Relaxed structures: Al0.4375Ga0.5625As0.625Sb0.375/In0.625Al0.375As on InP(001)

Each layer is strained to the substrate's lattice, and an alloy is one quasirandom cell.

A superlattice of the two layers (Al19As37Ga12In17Sb11), relaxed in r2SCAN:
96
Lattice="8.3226 0 0 0 8.3226 0 0 0 35.261" pbc="T T T"
Al 4.07 0.004 0.711
Al 0.022 4.155 0.708
Ga 4.144 4.154 0.67
Al 0.109 0.001 0.761
As 2.123 0 2.192
Sb 6.218 0.001 2.219
Sb 6.209 4.164 2.237
Sb 2.117 4.16 2.268
Ga 2.174 1.96 3.683
Al 2.191 6.378 3.689
Ga 6.131 2.077 3.785
Al 6.115 6.252 3.811
Sb 0.024 2.039 5.18
As 4.12 2.045 5.194
Sb 0.03 6.284 5.185
As 4.113 6.281 5.216
Ga 4.057 4.154 6.536
Ga 4.153 0.009 6.632
Ga 0.129 4.158 6.656
Al 0.003 0.001 6.803
Sb 6.231 4.158 8.037
As 2.117 0.003 8.058
As 6.206 0.003 8.055
As 2.118 4.162 8.058
Ga 2.101 2.075 9.403
Al 2.099 6.252 9.404
Ga 6.227 1.979 9.495
Ga 6.224 6.344 9.491
As 0.035 2.035 10.806
As 4.131 2.05 10.8
As 0.035 6.29 10.801
As 4.128 6.274 10.796
Al 0.004 4.16 12.081
Ga 4.161 4.159 12.073
Al 0.122 0.002 12.249
Al 4.052 0.003 12.177
Sb 2.106 4.169 13.637
Sb 6.218 4.168 13.641
As 2.134 0.006 13.694
Sb 6.203 0 13.672
Ga 2.183 2.019 15.128
Al 2.199 6.334 15.137
Ga 6.125 2.094 15.209
Al 6.107 6.235 15.243
Sb 0.016 2.062 16.588
As 4.129 2.154 16.639
Sb 0.022 6.263 16.59
As 4.118 6.169 16.663
Al 4.124 4.156 18.104
In 4.144 0.011 18.167
In 0.041 4.161 18.335
In 0.005 0.001 18.379
As 6.078 4.157 19.601
As 2.257 4.157 19.7
As 2.137 0 19.838
As 6.175 8.322 19.794
In 2.15 2.12 21.336
In 6.169 2.137 21.256
In 2.152 6.199 21.332
In 6.168 6.181 21.253
As 8.29 2.195 22.771
As 8.29 6.123 22.767
As 4.196 2.084 22.953
As 4.196 6.235 22.952
Al 8.274 4.16 24.214
In 8.264 8.32 24.212
Al 4.197 4.16 24.261
Al 4.202 8.321 24.261
As 2.066 4.16 25.47
As 2.172 8.321 25.588
As 6.243 4.16 25.658
As 6.131 8.321 25.775
In 2.118 2.122 27.082
Al 6.209 2.115 27.073
In 2.118 6.197 27.082
Al 6.209 6.205 27.072
As 8.219 2.086 28.447
As 8.219 6.233 28.446
As 4.273 2.202 28.578
As 4.273 6.117 28.577
In 8.266 4.16 30.015
In 4.204 8.32 30.002
In 8.282 8.32 29.988
Al 4.214 4.16 30.056
As 2.164 4.161 31.407
As 2.073 8.32 31.49
As 6.153 4.16 31.554
As 6.252 8.319 31.591
In 2.089 2.105 33.013
In 2.09 6.216 33.018
In 6.244 2.077 33.125
In 6.243 6.24 33.13
As 4.126 2.068 34.631
As 4.126 6.251 34.641
As 0.045 2.074 34.655
As 0.044 6.243 34.662
